Relaxed structures from a DFT study of these cases:
- the reaction Al(HCOO)* + F* + HCOOH(g) → Al(HCOO)2* + HF(g) at a top Al atom (originally bonded to 3 F and 3 O) on fluorinated α-Al2O3(0001), with 10.2 F per nm²
- the reaction Al(HCOO)2* + F* → Al vacancy + AlF(HCOO)2(g) at a top Al atom (originally bonded to 3 F and 3 O) on fluorinated α-Al2O3(0001), with 10.2 F per nm²
- the reaction Al* + 3 F* → Al vacancy + AlF3(g) at a top Al atom (originally bonded to 3 F and 3 O) on fluorinated α-Al2O3(0001), with 10.2 F per nm²
- the reaction Al* + 3 F* + 2 HCOOH(g) → Al vacancy + AlF(HCOO)2(g) + 2 HF(g) at a top Al atom (originally bonded to 3 F and 3 O) on fluorinated α-Al2O3(0001), with 10.2 F per nm²
- a top Al atom (originally bonded to 3 F and 3 O) carrying 1 HCOO (the surface has 1 F fewer) on fluorinated α-Al2O3(0001), with 10.2 F per nm²
- a top Al atom (originally bonded to 3 F and 3 O) carrying 2 HCOO (the surface has 2 F fewer) on fluorinated α-Al2O3(0001), with 10.2 F per nm²

They can include metastable forms and reference structures, such as a clean host or a free molecule. Learned potentials proposed many of the starting structures, and made any amorphous part.

A slab (Al56C2F26H2O74), relaxed in r2SCAN+rVV10 with the first 42 atoms held:
160
Lattice="12.5758 0 0 -6.2879 10.891 0 0 0 30" pbc="T T F"
F 8.126 1.446 6.001
F 3.639 3.002 6.001
F -0.848 4.56 6
F 7.23 6.113 6.001
F 2.74 7.672 6
F -1.755 9.225 6
F 6.331 10.783 6
Al 0.031 0.167 7.603
Al 8.114 1.724 7.604
Al 3.624 3.28 7.603
Al -0.867 4.836 7.604
Al 7.217 6.391 7.604
Al 2.726 7.947 7.604
Al -1.766 9.503 7.603
F 8.436 0.029 8.319
F 3.944 1.584 8.319
F -0.547 3.14 8.318
F 7.538 4.697 8.318
F 3.046 6.253 8.318
F -1.445 7.808 8.318
F 6.639 9.364 8.318
O 11.106 0.622 8.385
O 1.325 1.072 8.357
O 6.614 2.178 8.385
O 9.409 2.628 8.357
O 2.123 3.734 8.385
O 4.918 4.184 8.357
O -2.368 5.29 8.385
O 0.427 5.74 8.357
O 5.716 6.846 8.385
O -4.065 7.295 8.357
O 1.225 8.402 8.385
O 4.02 8.852 8.357
O -3.267 9.957 8.384
O -0.472 10.407 8.357
Al 5.508 1.033 9.221
Al 1.017 2.589 9.221
Al 9.102 4.145 9.221
Al 4.61 5.701 9.221
Al 0.118 7.257 9.221
Al -4.372 8.813 9.221
Al 3.712 10.369 9.221
Al 2.661 0.471 9.542
Al 10.747 2.026 9.543
Al 6.255 3.583 9.544
Al 1.767 5.138 9.542
Al -2.732 6.69 9.546
Al 5.358 8.248 9.545
Al 0.87 9.808 9.535
O 4.287 0.107 10.46
O 6.814 0.523 10.484
O 9.61 0.904 10.469
O -0.201 1.667 10.472
O 2.32 2.085 10.487
O 5.12 2.453 10.465
O 7.884 3.223 10.47
O 10.407 3.637 10.491
O 0.629 4.014 10.472
O 3.388 4.78 10.461
O 5.919 5.194 10.485
O 8.71 5.566 10.479
O -1.1 6.327 10.472
O 1.422 6.749 10.487
O 4.222 7.124 10.467
O 6.985 7.89 10.472
O -3.068 8.304 10.485
O -0.267 8.676 10.461
O 2.49 9.45 10.458
O 5.021 9.867 10.483
O -4.762 10.235 10.471
Al 0.016 0.01 11.298
Al 8.095 1.567 11.299
Al 3.611 3.128 11.294
Al -0.882 4.671 11.296
Al 7.192 6.232 11.314
Al 2.713 7.797 11.295
Al -1.777 9.343 11.267
Al 5.375 1.034 11.82
Al 0.894 2.586 11.823
Al 8.956 4.14 11.831
Al 4.479 5.702 11.828
Al -0.003 7.244 11.81
Al -4.522 8.806 11.826
Al 3.587 10.371 11.81
O 8.363 0.139 12.649
O 11.157 0.521 12.63
O 3.853 1.683 12.626
O 6.68 2.054 12.617
O 2.173 3.621 12.644
O 4.69 4.052 12.625
O -2.32 5.179 12.644
O 2.962 6.36 12.645
O 5.775 6.732 12.63
O -1.53 7.907 12.632
O 1.283 8.279 12.622
O 3.795 8.733 12.619
O -3.229 9.854 12.634
O -0.698 10.263 12.633
O 1.106 0.928 12.658
O 9.191 2.488 12.663
O -0.622 3.253 12.658
O 7.45 4.794 12.683
O 0.21 5.6 12.675
O 8.289 7.151 12.656
O 6.551 9.469 12.669
Al 0.952 9.889 13.537
Al 2.745 0.578 13.583
Al 10.813 2.125 13.579
Al 6.285 3.651 13.612
Al 1.872 5.229 13.6
Al -2.674 6.79 13.558
Al 5.392 8.331 13.627
Al -1.923 9.345 13.839
Al 12.464 0.006 13.887
Al 7.951 1.546 13.897
Al 3.511 3.104 13.892
Al -1 4.672 13.889
Al 7.028 6.213 13.919
Al 2.633 7.773 13.893
F 5.089 2.587 14.629
O 2.389 1.962 14.743
F 4.189 7.356 14.675
O -2.984 8.193 14.731
F -0.317 8.777 14.666
O 6.883 0.371 14.752
F 9.535 1.007 14.812
O -0.414 1.527 14.765
O 7.663 3.051 14.786
O 10.467 3.537 14.752
F 0.553 4.125 14.828
O 3.178 4.61 14.789
O 5.965 5.071 14.793
F 8.643 5.678 14.825
O -1.316 6.184 14.793
O 1.492 6.645 14.767
O 6.79 7.749 14.778
O 2.264 9.287 14.756
O 5.074 9.787 14.759
F -4.828 10.346 14.826
O -2.2 10.829 14.796
Al -0.024 7.153 15.406
Al 0.887 2.43 15.496
Al 8.95 3.985 15.487
Al -4.492 8.656 15.493
Al 3.553 10.195 15.502
Al 5.459 0.469 15.756
Al 4.513 5.173 15.811
O 4.771 3.704 16.892
F 4.258 6.322 16.97
O -0.705 9.954 16.953
O 5.633 1.668 17.053
F 0.887 2.68 17.115
F 8.852 4.202 17.114
O -0.176 7.773 17.062
F -4.374 8.897 17.111
F 3.42 10.456 17.116
C 5.62 2.908 17.318
C -0.485 8.9 17.571
H 6.406 3.259 17.997
H -0.561 8.911 18.662

A slab (Al56C2F26H2O74), relaxed in r2SCAN+rVV10 with the first 42 atoms held:
160
Lattice="12.5758 0 0 -6.2879 10.891 0 0 0 30" pbc="T T F"
F 8.126 1.446 6.001
F 3.639 3.002 6.001
F -0.848 4.56 6
F 7.23 6.113 6.001
F 2.74 7.672 6
F -1.755 9.225 6
F 6.331 10.783 6
Al 0.031 0.167 7.603
Al 8.114 1.724 7.604
Al 3.624 3.28 7.603
Al -0.867 4.836 7.604
Al 7.217 6.391 7.604
Al 2.726 7.947 7.604
Al -1.766 9.503 7.603
F 8.436 0.029 8.319
F 3.944 1.584 8.319
F -0.547 3.14 8.318
F 7.538 4.697 8.318
F 3.046 6.253 8.318
F -1.445 7.808 8.318
F 6.639 9.364 8.318
O 11.106 0.622 8.385
O 1.325 1.072 8.357
O 6.614 2.178 8.385
O 9.409 2.628 8.357
O 2.123 3.734 8.385
O 4.918 4.184 8.357
O -2.368 5.29 8.385
O 0.427 5.74 8.357
O 5.716 6.846 8.385
O -4.065 7.295 8.357
O 1.225 8.402 8.385
O 4.02 8.852 8.357
O -3.267 9.957 8.384
O -0.472 10.407 8.357
Al 5.508 1.033 9.221
Al 1.017 2.589 9.221
Al 9.102 4.145 9.221
Al 4.61 5.701 9.221
Al 0.118 7.257 9.221
Al -4.372 8.813 9.221
Al 3.712 10.369 9.221
Al 2.661 0.471 9.542
Al 10.747 2.026 9.543
Al 6.255 3.583 9.544
Al 1.767 5.138 9.542
Al -2.731 6.69 9.546
Al 5.358 8.248 9.545
Al 0.87 9.808 9.535
O 4.287 0.107 10.46
O 6.814 0.523 10.484
O 9.611 0.904 10.47
O -0.201 1.667 10.471
O 2.32 2.085 10.487
O 5.12 2.453 10.465
O 7.884 3.223 10.471
O 10.407 3.637 10.491
O 0.629 4.014 10.472
O 3.387 4.78 10.461
O 5.919 5.194 10.485
O 8.71 5.566 10.479
O -1.1 6.327 10.472
O 1.422 6.749 10.487
O 4.222 7.124 10.468
O 6.984 7.89 10.472
O -3.068 8.304 10.485
O -0.267 8.676 10.461
O 2.49 9.451 10.458
O 5.021 9.867 10.483
O -4.762 10.235 10.472
Al 0.016 0.01 11.299
Al 8.094 1.567 11.299
Al 3.611 3.128 11.294
Al -0.882 4.671 11.295
Al 7.192 6.231 11.314
Al 2.713 7.797 11.296
Al -1.777 9.343 11.267
Al 5.375 1.034 11.82
Al 0.894 2.586 11.823
Al 8.956 4.14 11.83
Al 4.479 5.702 11.828
Al -0.003 7.244 11.81
Al -4.522 8.806 11.826
Al 3.587 10.371 11.81
O 8.363 0.139 12.649
O 11.157 0.522 12.631
O 3.853 1.683 12.626
O 6.68 2.054 12.618
O 2.173 3.622 12.644
O 4.69 4.053 12.625
O -2.32 5.178 12.644
O 2.962 6.359 12.646
O 5.775 6.731 12.63
O -1.53 7.907 12.631
O 1.283 8.278 12.622
O 3.795 8.733 12.619
O -3.229 9.853 12.633
O -0.698 10.263 12.633
O 1.107 0.928 12.658
O 9.191 2.488 12.663
O -0.622 3.253 12.658
O 7.45 4.794 12.683
O 0.21 5.601 12.674
O 8.289 7.151 12.657
O 6.551 9.469 12.67
Al 0.952 9.888 13.538
Al 2.745 0.578 13.583
Al 10.813 2.125 13.579
Al 6.285 3.651 13.611
Al 1.872 5.229 13.601
Al -2.673 6.789 13.557
Al 5.392 8.332 13.627
Al -1.923 9.345 13.838
Al 12.464 0.007 13.887
Al 7.95 1.546 13.897
Al 3.511 3.104 13.892
Al -1 4.672 13.888
Al 7.028 6.214 13.918
Al 2.633 7.773 13.894
F 5.089 2.588 14.629
O 2.39 1.962 14.743
F 4.189 7.357 14.675
O -2.983 8.192 14.731
F -0.317 8.777 14.667
O 6.882 0.371 14.752
F 9.535 1.007 14.812
O -0.413 1.529 14.765
O 7.663 3.051 14.786
O 10.467 3.537 14.752
F 0.554 4.126 14.826
O 3.178 4.61 14.79
O 5.965 5.071 14.792
F 8.643 5.678 14.825
O -1.316 6.183 14.791
O 1.492 6.645 14.768
O 6.79 7.749 14.778
O 2.263 9.287 14.756
O 5.074 9.788 14.759
F -4.828 10.346 14.827
O -2.201 10.829 14.796
Al -0.024 7.153 15.406
Al 0.889 2.432 15.495
Al 8.95 3.984 15.487
Al -4.491 8.656 15.493
Al 3.553 10.195 15.503
Al 5.458 0.467 15.757
Al 4.514 5.172 15.812
O 4.772 3.704 16.893
F 4.259 6.322 16.969
O -0.714 9.952 16.955
O 5.63 1.666 17.053
F 0.893 2.688 17.114
F 8.851 4.2 17.114
O -0.192 7.769 17.062
F -4.371 8.895 17.112
F 3.421 10.456 17.116
C 5.623 2.907 17.314
C -0.517 8.892 17.57
H 6.418 3.259 17.982
H -0.631 8.893 18.658

A slab (Al56C2F26H2O74), relaxed in r2SCAN+rVV10 with the first 42 atoms held:
160
Lattice="12.5758 0 0 -6.2879 10.891 0 0 0 30" pbc="T T F"
F 8.126 1.446 6.001
F 3.639 3.002 6.001
F -0.848 4.56 6
F 7.23 6.113 6.001
F 2.74 7.672 6
F -1.755 9.225 6
F 6.331 10.783 6
Al 0.031 0.167 7.603
Al 8.114 1.724 7.604
Al 3.624 3.28 7.603
Al -0.867 4.836 7.604
Al 7.217 6.391 7.604
Al 2.726 7.947 7.604
Al -1.766 9.503 7.603
F 8.436 0.029 8.319
F 3.944 1.584 8.319
F -0.547 3.14 8.318
F 7.538 4.697 8.318
F 3.046 6.253 8.318
F -1.445 7.808 8.318
F 6.639 9.364 8.318
O 11.106 0.622 8.385
O 1.325 1.072 8.357
O 6.614 2.178 8.385
O 9.409 2.628 8.357
O 2.123 3.734 8.385
O 4.918 4.184 8.357
O -2.368 5.29 8.385
O 0.427 5.74 8.357
O 5.716 6.846 8.385
O -4.065 7.295 8.357
O 1.225 8.402 8.385
O 4.02 8.852 8.357
O -3.267 9.957 8.384
O -0.472 10.407 8.357
Al 5.508 1.033 9.221
Al 1.017 2.589 9.221
Al 9.102 4.145 9.221
Al 4.61 5.701 9.221
Al 0.118 7.257 9.221
Al -4.372 8.813 9.221
Al 3.712 10.369 9.221
Al 2.672 0.476 9.539
Al 10.748 2.031 9.539
Al 6.254 3.583 9.547
Al 1.764 5.133 9.548
Al -2.729 6.692 9.54
Al 5.358 8.246 9.538
Al 0.867 9.806 9.538
O 4.301 0.106 10.468
O 6.819 0.52 10.498
O 9.616 0.904 10.475
O -0.204 1.67 10.466
O 2.325 2.082 10.487
O 5.131 2.453 10.474
O 7.882 3.224 10.467
O 10.41 3.64 10.488
O 0.622 4.01 10.481
O 3.387 4.778 10.462
O 5.916 5.199 10.474
O 8.713 5.571 10.472
O -1.11 6.336 10.467
O 1.419 6.747 10.477
O 4.219 7.125 10.465
O 6.984 7.894 10.462
O -3.066 8.307 10.483
O -0.272 8.684 10.47
O 2.496 9.444 10.463
O 5.02 9.865 10.489
O -4.753 10.241 10.468
Al 0.028 0.021 11.276
Al 8.092 1.575 11.309
Al 3.613 3.124 11.317
Al -0.896 4.684 11.313
Al 7.188 6.23 11.301
Al 2.705 7.774 11.284
Al -1.782 9.347 11.283
Al 5.402 1.05 11.843
Al 0.896 2.611 11.834
Al 8.945 4.175 11.825
Al 4.469 5.692 11.826
Al -0.021 7.235 11.814
Al -4.495 8.799 11.809
Al 3.594 10.353 11.795
O 11.183 0.509 12.627
O 3.885 1.676 12.632
O 9.19 2.522 12.634
O 2.194 3.603 12.649
O 4.704 4.057 12.622
O 7.433 4.807 12.647
O 0.195 5.596 12.629
O 5.764 6.744 12.62
O 8.297 7.162 12.631
O 1.271 8.286 12.594
O 3.8 8.706 12.642
O 6.573 9.477 12.637
O -3.198 9.849 12.613
O 8.402 0.146 12.655
O 1.083 0.958 12.656
O 6.712 2.041 12.668
O -0.636 3.219 12.691
O -2.308 5.146 12.662
O 2.953 6.35 12.654
O -1.523 7.913 12.66
O -0.678 10.278 12.698
Al 2.72 0.56 13.503
Al 10.744 2.092 13.459
Al 0.958 9.889 13.494
Al 1.803 5.185 13.647
Al -2.679 6.777 13.617
Al 5.433 8.329 13.561
Al 6.297 3.666 13.659
Al 8.071 1.614 13.946
Al 3.561 3.122 13.926
Al -0.962 4.67 13.931
Al 7.097 6.246 13.89
Al 2.578 7.752 13.861
Al -1.884 9.31 13.878
Al 6.197 10.849 13.874
F 7.011 0.387 14.706
O 2.53 1.928 14.733
F 5.107 2.735 14.718
F 0.578 4.261 14.748
F 8.693 5.701 14.676
O 1.471 6.672 14.737
O 6.784 7.788 14.736
O -3.031 8.247 14.744
O 2.219 9.281 14.707
O 5.055 9.74 14.711
F -2.249 10.801 14.71
O 7.693 3.12 14.79
O 3.193 4.652 14.773
O 5.994 5.152 14.76
O -1.324 6.204 14.776
F 4.145 7.253 14.806
F -0.357 8.822 14.837
O 9.682 1.108 14.857
O 10.5 3.51 14.879
O -4.857 10.554 14.915
O -0.387 1.491 14.964
Al 3.506 10.257 15.293
Al 4.479 5.555 15.512
Al -0.026 7.111 15.507
Al -4.55 8.8 15.468
Al 1.261 1.328 15.67
Al 8.855 4.016 15.74
Al 10.872 2.135 16.125
F 9.388 2.69 16.909
F 8.543 5.042 17.001
F 4.394 5.812 17.13
F 0.002 7.298 17.135
F -4.617 9.019 17.107
O 3.47 10.026 17.082
O -0.602 3.232 17.191
O 1.273 2.02 17.299
O 11.158 0.818 17.438
C 0.514 2.977 17.676
C 4.264 10.677 17.812
H 0.894 3.608 18.484
H 4.439 10.31 18.826

A slab (Al56C2F26H2O74), relaxed in r2SCAN+rVV10 with the first 42 atoms held:
160
Lattice="12.5758 0 0 -6.2879 10.891 0 0 0 30" pbc="T T F"
F 8.126 1.446 6.001
F 3.639 3.002 6.001
F -0.848 4.56 6
F 7.23 6.113 6.001
F 2.74 7.672 6
F -1.755 9.225 6
F 6.331 10.783 6
Al 0.031 0.167 7.603
Al 8.114 1.724 7.604
Al 3.624 3.28 7.603
Al -0.867 4.836 7.604
Al 7.217 6.391 7.604
Al 2.726 7.947 7.604
Al -1.766 9.503 7.603
F 8.436 0.029 8.319
F 3.944 1.584 8.319
F -0.547 3.14 8.318
F 7.538 4.697 8.318
F 3.046 6.253 8.318
F -1.445 7.808 8.318
F 6.639 9.364 8.318
O 11.106 0.622 8.385
O 1.325 1.072 8.357
O 6.614 2.178 8.385
O 9.409 2.628 8.357
O 2.123 3.734 8.385
O 4.918 4.184 8.357
O -2.368 5.29 8.385
O 0.427 5.74 8.357
O 5.716 6.846 8.385
O -4.065 7.295 8.357
O 1.225 8.402 8.385
O 4.02 8.852 8.357
O -3.267 9.957 8.384
O -0.472 10.407 8.357
Al 5.508 1.033 9.221
Al 1.017 2.589 9.221
Al 9.102 4.145 9.221
Al 4.61 5.701 9.221
Al 0.118 7.257 9.221
Al -4.372 8.813 9.221
Al 3.712 10.369 9.221
Al 2.67 0.476 9.543
Al 10.75 2.029 9.538
Al 6.25 3.582 9.548
Al 1.767 5.133 9.546
Al -2.729 6.693 9.538
Al 5.359 8.247 9.54
Al 0.867 9.807 9.538
O 4.3 0.106 10.47
O 6.817 0.519 10.495
O 9.617 0.904 10.475
O -0.202 1.667 10.465
O 2.325 2.082 10.491
O 5.127 2.452 10.478
O 7.877 3.227 10.464
O 10.408 3.642 10.483
O 0.626 4.009 10.474
O 3.386 4.778 10.464
O 5.915 5.199 10.475
O 8.711 5.572 10.471
O -1.11 6.336 10.464
O 1.42 6.749 10.477
O 4.219 7.126 10.464
O 6.987 7.892 10.467
O -3.066 8.304 10.486
O -0.271 8.684 10.468
O 2.497 9.444 10.462
O 5.021 9.866 10.491
O -4.752 10.241 10.47
Al 0.031 0.019 11.291
Al 8.087 1.573 11.305
Al 3.61 3.124 11.329
Al -0.89 4.68 11.293
Al 7.184 6.23 11.299
Al 2.708 7.777 11.284
Al -1.782 9.348 11.283
Al 0.901 2.605 11.834
Al 8.938 4.175 11.816
Al 4.465 5.691 11.826
Al -0.012 7.237 11.807
Al -4.493 8.802 11.816
Al 3.597 10.356 11.796
Al 5.391 1.05 11.851
O 8.398 0.147 12.646
O 11.192 0.511 12.633
O 3.875 1.671 12.649
O 9.178 2.52 12.612
O 4.701 4.058 12.625
O 0.195 5.595 12.615
O 5.763 6.747 12.617
O 8.303 7.151 12.647
O 1.274 8.289 12.596
O 3.802 8.709 12.642
O 6.578 9.482 12.638
O -3.194 9.848 12.617
O 1.079 0.963 12.668
O 6.704 2.042 12.668
O -0.635 3.215 12.666
O 2.193 3.603 12.652
O 7.435 4.814 12.654
O -2.325 5.149 12.665
O 2.952 6.353 12.655
O -1.512 7.915 12.652
O -0.675 10.278 12.702
Al 10.73 2.09 13.436
Al 2.704 0.555 13.539
Al 0.965 9.894 13.494
Al 1.807 5.184 13.65
Al -2.661 6.785 13.591
Al 5.439 8.343 13.557
Al 6.281 3.668 13.65
Al 8.067 1.616 13.942
Al -0.944 4.66 13.892
Al 7.08 6.244 13.887
Al 2.582 7.758 13.863
Al -1.88 9.314 13.877
Al 6.21 10.873 13.91
Al 3.542 3.107 13.951
F 7.012 0.393 14.707
F 5.106 2.737 14.723
F 0.573 4.269 14.734
O -1.328 6.185 14.749
O 1.47 6.677 14.734
O 6.783 7.783 14.729
O -3.018 8.226 14.731
O 2.227 9.288 14.712
O 5.064 9.74 14.71
F -2.24 10.794 14.722
O 9.688 1.098 14.817
O 2.508 1.925 14.764
O 7.695 3.153 14.763
O 10.509 3.461 14.779
O 3.189 4.654 14.776
O 5.983 5.151 14.764
F 8.631 5.667 14.816
F 4.139 7.255 14.81
F -0.357 8.813 14.844
O -4.831 10.528 14.898
O -0.362 1.484 15.069
Al 3.52 10.264 15.299
Al 4.468 5.561 15.515
Al -0.036 7.101 15.484
Al -4.539 8.789 15.453
Al 8.96 4.003 15.619
Al 1.303 1.277 15.785
Al 10.851 2.159 16.151
F 9.179 2.596 16.765
O -2.817 4.97 16.972
F 4.459 5.831 17.132
F -0.088 7.214 17.122
F -4.571 8.86 17.1
O 3.513 10.08 17.086
O -1.069 3.561 17.211
F 1.308 1.412 17.413
O 11.056 0.967 17.54
C -1.711 4.614 17.484
C 4.221 10.782 17.863
H -1.269 5.297 18.212
H 4.363 10.417 18.882

A slab (Al56C2F26H2O74), relaxed in r2SCAN+rVV10 with the first 42 atoms held:
160
Lattice="12.5758 0 0 -6.2879 10.891 0 0 0 30" pbc="T T F"
F 8.126 1.446 6.001
F 3.639 3.002 6.001
F -0.848 4.56 6
F 7.23 6.113 6.001
F 2.74 7.672 6
F -1.755 9.225 6
F 6.331 10.783 6
Al 0.031 0.167 7.603
Al 8.114 1.724 7.604
Al 3.624 3.28 7.603
Al -0.867 4.836 7.604
Al 7.217 6.391 7.604
Al 2.726 7.947 7.604
Al -1.766 9.503 7.603
F 8.436 0.029 8.319
F 3.944 1.584 8.319
F -0.547 3.14 8.318
F 7.538 4.697 8.318
F 3.046 6.253 8.318
F -1.445 7.808 8.318
F 6.639 9.364 8.318
O 11.106 0.622 8.385
O 1.325 1.072 8.357
O 6.614 2.178 8.385
O 9.409 2.628 8.357
O 2.123 3.734 8.385
O 4.918 4.184 8.357
O -2.368 5.29 8.385
O 0.427 5.74 8.357
O 5.716 6.846 8.385
O -4.065 7.295 8.357
O 1.225 8.402 8.385
O 4.02 8.852 8.357
O -3.267 9.957 8.384
O -0.472 10.407 8.357
Al 5.508 1.033 9.221
Al 1.017 2.589 9.221
Al 9.102 4.145 9.221
Al 4.61 5.701 9.221
Al 0.118 7.257 9.221
Al -4.372 8.813 9.221
Al 3.712 10.369 9.221
Al 2.668 0.478 9.545
Al 10.751 2.027 9.539
Al 6.247 3.579 9.55
Al 1.77 5.133 9.548
Al -2.73 6.694 9.535
Al 5.357 8.249 9.539
Al 0.87 9.809 9.537
O 4.3 0.109 10.467
O 6.815 0.524 10.487
O 9.617 0.907 10.471
O -0.204 1.673 10.466
O 2.323 2.086 10.493
O 5.123 2.453 10.483
O 7.878 3.225 10.466
O 10.408 3.644 10.482
O 0.627 4.01 10.48
O 3.382 4.776 10.472
O 5.916 5.195 10.477
O 8.712 5.569 10.473
O -1.11 6.332 10.465
O 1.421 6.751 10.486
O 4.218 7.123 10.466
O 6.987 7.891 10.46
O -3.063 8.302 10.481
O -0.266 8.682 10.467
O 2.499 9.441 10.461
O 5.02 9.865 10.486
O -4.753 10.24 10.465
Al 0.027 0.019 11.293
Al 8.091 1.568 11.297
Al 3.604 3.117 11.343
Al -0.888 4.675 11.274
Al 7.184 6.234 11.289
Al 2.714 7.782 11.297
Al -1.781 9.352 11.276
Al 8.94 4.164 11.81
Al 4.46 5.688 11.827
Al 0.001 7.247 11.802
Al -4.492 8.809 11.81
Al 3.599 10.362 11.799
Al 5.384 1.048 11.852
Al 0.884 2.599 11.852
O 8.371 0.138 12.607
O 11.198 0.502 12.625
O 9.193 2.541 12.633
O 4.691 4.057 12.631
O 0.197 5.599 12.617
O 5.758 6.745 12.609
O 8.299 7.148 12.632
O -1.499 7.913 12.638
O 1.283 8.289 12.618
O 3.802 8.71 12.646
O 6.577 9.478 12.619
O -3.181 9.845 12.601
O 1.089 0.958 12.655
O 3.867 1.668 12.663
O 6.699 2.05 12.665
O -0.658 3.215 12.697
O 2.176 3.597 12.681
O 7.443 4.803 12.674
O -2.339 5.153 12.679
O 2.955 6.356 12.671
O -0.669 10.274 12.689
Al 10.734 2.032 13.539
Al 0.974 9.892 13.508
Al 2.694 0.533 13.565
Al 6.261 3.658 13.642
Al -2.661 6.815 13.563
Al 5.441 8.361 13.554
Al 1.825 5.195 13.658
Al -0.94 4.705 13.842
Al 8.056 1.588 13.908
Al 7.057 6.254 13.867
Al 2.597 7.779 13.897
Al -1.866 9.32 13.862
Al 6.243 10.873 13.905
Al 3.519 3.078 13.981
F 6.976 0.385 14.686
O 9.597 1.121 14.721
F 5.104 2.736 14.732
O 6.78 7.784 14.71
O -3.005 8.227 14.698
O 2.274 9.323 14.748
O 5.076 9.754 14.707
F -2.213 10.784 14.724
O 2.524 1.88 14.815
O 7.686 3.098 14.802
F 0.528 4.288 14.762
O 3.185 4.644 14.792
O 5.995 5.141 14.76
F 8.651 5.695 14.814
O -1.345 6.193 14.754
O 1.467 6.684 14.751
F 4.144 7.242 14.828
F -0.337 8.814 14.826
O -4.798 10.483 14.84
O -1.986 3.51 14.909
O -0.339 1.48 14.991
Al 3.564 10.376 15.294
Al 8.947 4.047 15.428
Al 4.479 5.547 15.52
Al -0.048 7.108 15.493
Al -4.526 8.77 15.451
Al 1.355 1.216 15.906
Al -0.895 2.741 16.222
F 0.76 2.721 16.783
O 9.188 4.473 17.128
F 4.492 5.782 17.142
F -0.172 7.272 17.122
F -4.458 8.522 17.077
O 3.711 10.518 17.091
F 1.363 0.387 17.345
O -1.175 4.236 17.337
O 10.814 1.692 17.422
C -2.256 4.766 17.652
C 10.441 0.555 17.81
H -2.259 5.533 18.43
H 10.484 0.361 18.886

A slab (Al56C2F26H2O74), relaxed in r2SCAN+rVV10 with the first 42 atoms held:
160
Lattice="12.5758 0 0 -6.2879 10.891 0 0 0 30" pbc="T T F"
F 8.126 1.446 6.001
F 3.639 3.002 6.001
F -0.848 4.56 6
F 7.23 6.113 6.001
F 2.74 7.672 6
F -1.755 9.225 6
F 6.331 10.783 6
Al 0.031 0.167 7.603
Al 8.114 1.724 7.604
Al 3.624 3.28 7.603
Al -0.867 4.836 7.604
Al 7.217 6.391 7.604
Al 2.726 7.947 7.604
Al -1.766 9.503 7.603
F 8.436 0.029 8.319
F 3.944 1.584 8.319
F -0.547 3.14 8.318
F 7.538 4.697 8.318
F 3.046 6.253 8.318
F -1.445 7.808 8.318
F 6.639 9.364 8.318
O 11.106 0.622 8.385
O 1.325 1.072 8.357
O 6.614 2.178 8.385
O 9.409 2.628 8.357
O 2.123 3.734 8.385
O 4.918 4.184 8.357
O -2.368 5.29 8.385
O 0.427 5.74 8.357
O 5.716 6.846 8.385
O -4.065 7.295 8.357
O 1.225 8.402 8.385
O 4.02 8.852 8.357
O -3.267 9.957 8.384
O -0.472 10.407 8.357
Al 5.508 1.033 9.221
Al 1.017 2.589 9.221
Al 9.102 4.145 9.221
Al 4.61 5.701 9.221
Al 0.118 7.257 9.221
Al -4.372 8.813 9.221
Al 3.712 10.369 9.221
Al 2.67 0.476 9.543
Al 10.75 2.029 9.538
Al 6.25 3.582 9.548
Al 1.767 5.133 9.546
Al -2.729 6.693 9.537
Al 5.359 8.247 9.54
Al 0.867 9.807 9.538
O 4.3 0.106 10.47
O 6.817 0.519 10.495
O 9.617 0.904 10.474
O -0.202 1.667 10.465
O 2.325 2.082 10.491
O 5.127 2.452 10.478
O 7.877 3.227 10.464
O 10.408 3.642 10.483
O 0.626 4.009 10.473
O 3.386 4.778 10.464
O 5.915 5.199 10.475
O 8.711 5.572 10.471
O -1.111 6.336 10.464
O 1.42 6.749 10.477
O 4.219 7.126 10.464
O 6.987 7.892 10.467
O -3.066 8.304 10.486
O -0.272 8.684 10.468
O 2.497 9.444 10.462
O 5.021 9.866 10.491
O -4.752 10.241 10.47
Al 0.031 0.019 11.291
Al 8.087 1.573 11.305
Al 3.61 3.124 11.329
Al -0.89 4.68 11.293
Al 7.185 6.23 11.299
Al 2.708 7.777 11.284
Al -1.782 9.348 11.283
Al 0.901 2.605 11.834
Al 8.938 4.175 11.816
Al 4.465 5.691 11.826
Al -0.013 7.238 11.806
Al -4.493 8.802 11.815
Al 3.597 10.356 11.796
Al 5.391 1.05 11.85
O 8.397 0.147 12.646
O 11.192 0.511 12.633
O 3.875 1.671 12.649
O 9.178 2.519 12.612
O 4.701 4.058 12.625
O 0.195 5.595 12.615
O 5.762 6.747 12.617
O 8.303 7.15 12.647
O 1.273 8.289 12.596
O 3.801 8.709 12.642
O 6.578 9.482 12.638
O -3.194 9.848 12.617
O 1.079 0.962 12.668
O 6.704 2.042 12.669
O -0.635 3.215 12.666
O 2.193 3.603 12.652
O 7.435 4.814 12.655
O -2.325 5.149 12.665
O 2.952 6.353 12.655
O -1.513 7.915 12.652
O -0.675 10.278 12.702
Al 10.731 2.089 13.437
Al 2.703 0.555 13.538
Al 0.965 9.894 13.494
Al 1.806 5.184 13.65
Al -2.661 6.786 13.591
Al 5.439 8.343 13.557
Al 6.281 3.668 13.65
Al 8.067 1.616 13.942
Al -0.944 4.66 13.892
Al 7.079 6.244 13.887
Al 2.582 7.758 13.863
Al -1.88 9.314 13.877
Al 6.209 10.872 13.91
Al 3.541 3.107 13.951
F 7.012 0.393 14.707
F 5.105 2.736 14.723
F 0.573 4.269 14.735
O -1.328 6.185 14.749
O 1.469 6.677 14.734
O 6.783 7.783 14.729
O -3.018 8.226 14.731
O 2.227 9.287 14.712
O 5.064 9.74 14.711
F -2.241 10.794 14.722
O 9.688 1.098 14.818
O 2.508 1.925 14.764
O 7.695 3.153 14.763
O 10.508 3.461 14.78
O 3.189 4.654 14.776
O 5.983 5.151 14.764
F 8.63 5.667 14.817
F 4.138 7.255 14.81
F -0.358 8.813 14.845
O -4.832 10.528 14.898
O -0.364 1.484 15.068
Al 3.52 10.264 15.299
Al 4.468 5.561 15.515
Al -0.036 7.101 15.484
Al -4.54 8.789 15.453
Al 8.96 4.003 15.62
Al 1.302 1.277 15.784
Al 10.85 2.158 16.151
F 9.178 2.597 16.765
O -2.817 4.97 16.973
F 4.458 5.833 17.132
F -0.09 7.214 17.123
F -4.569 8.859 17.1
O 3.513 10.079 17.087
O -1.07 3.561 17.211
F 1.304 1.413 17.412
O 11.054 0.967 17.54
C -1.711 4.613 17.484
C 4.22 10.782 17.863
H -1.269 5.296 18.213
H 4.361 10.418 18.883
